Relaxed surfaces of GaHf2N3 (R-3m)

Miller indices refer to the conventional cell with roughly a = 3.2 Å, c = 26.9 Å. A slab's termination, or an adsorbate's site, needn't be the most stable one. Unless it was free, the lattice is the bulk crystal's, which may come from another functional.

A (0001) slab (4 Ga, 8 Hf and 12 N atoms), relaxed in r2SCAN with the first 14 atoms held:
24
Lattice="3.2216 0 0 0 5.58 0 0 0 32.7402" pbc="T T F"
N 1.611 0.93 11.935
N 0 3.72 11.935
Hf 0 0 13.347
Hf 1.611 2.79 13.347
N 0 1.86 14.313
N 1.611 4.65 14.313
Ga 0 1.86 16.37
Ga 1.611 4.65 16.37
N 0 1.86 18.428
N 1.611 4.65 18.428
Hf 1.611 0.93 19.393
Hf 0 3.72 19.393
N 0 0 20.805
N 1.611 2.79 20.805
Ga 0 4.203 7.906
N 1.611 2.847 9.535
N 0 5.517 9.553
Hf 0 1.847 10.417
Hf 1.611 4.644 10.593
Hf 0 1.866 22.147
Hf 1.611 4.663 22.323
N 1.611 0.993 23.188
N 0 3.663 23.205
Ga 1.611 2.307 24.834

A (10-17) slab (5 Ga, 10 Hf and 15 N atoms), relaxed in r2SCAN with the first 12 atoms held:
30
Lattice="3.2216 0 0 -1.6108 11.0026 0 0 0 25.2143" pbc="T T F"
N 0 4.96 10.781
Hf 1.611 9.666 10.788
N 0 7.977 10.874
Hf 1.611 6.289 10.959
N 0 10.995 10.967
Ga 0 3.302 11.998
Hf 1.611 0.314 13.037
N 1.611 6.611 13.03
N 1.611 9.628 13.123
N 0 1.643 13.216
Hf 0 7.94 13.209
Ga 1.611 4.952 14.248
Ga 0 0.171 7.881
N 1.611 6.399 8.649
N 1.611 3.38 8.657
Hf 0 7.9 8.726
N 1.611 9.315 8.692
Hf 0 4.61 8.754
Ga 1.611 2.018 10.063
Hf 0 1.997 15.268
N 1.611 0.259 15.432
N 1.611 3.286 15.438
N 0 8.13 15.367
Hf 1.611 9.502 15.624
Ga 0 6.179 15.942
Hf 1.611 3.753 17.442
N 0 5.031 17.468
Hf 1.611 0.391 17.56
N 0 2.02 17.578
N 1.611 10.101 17.553
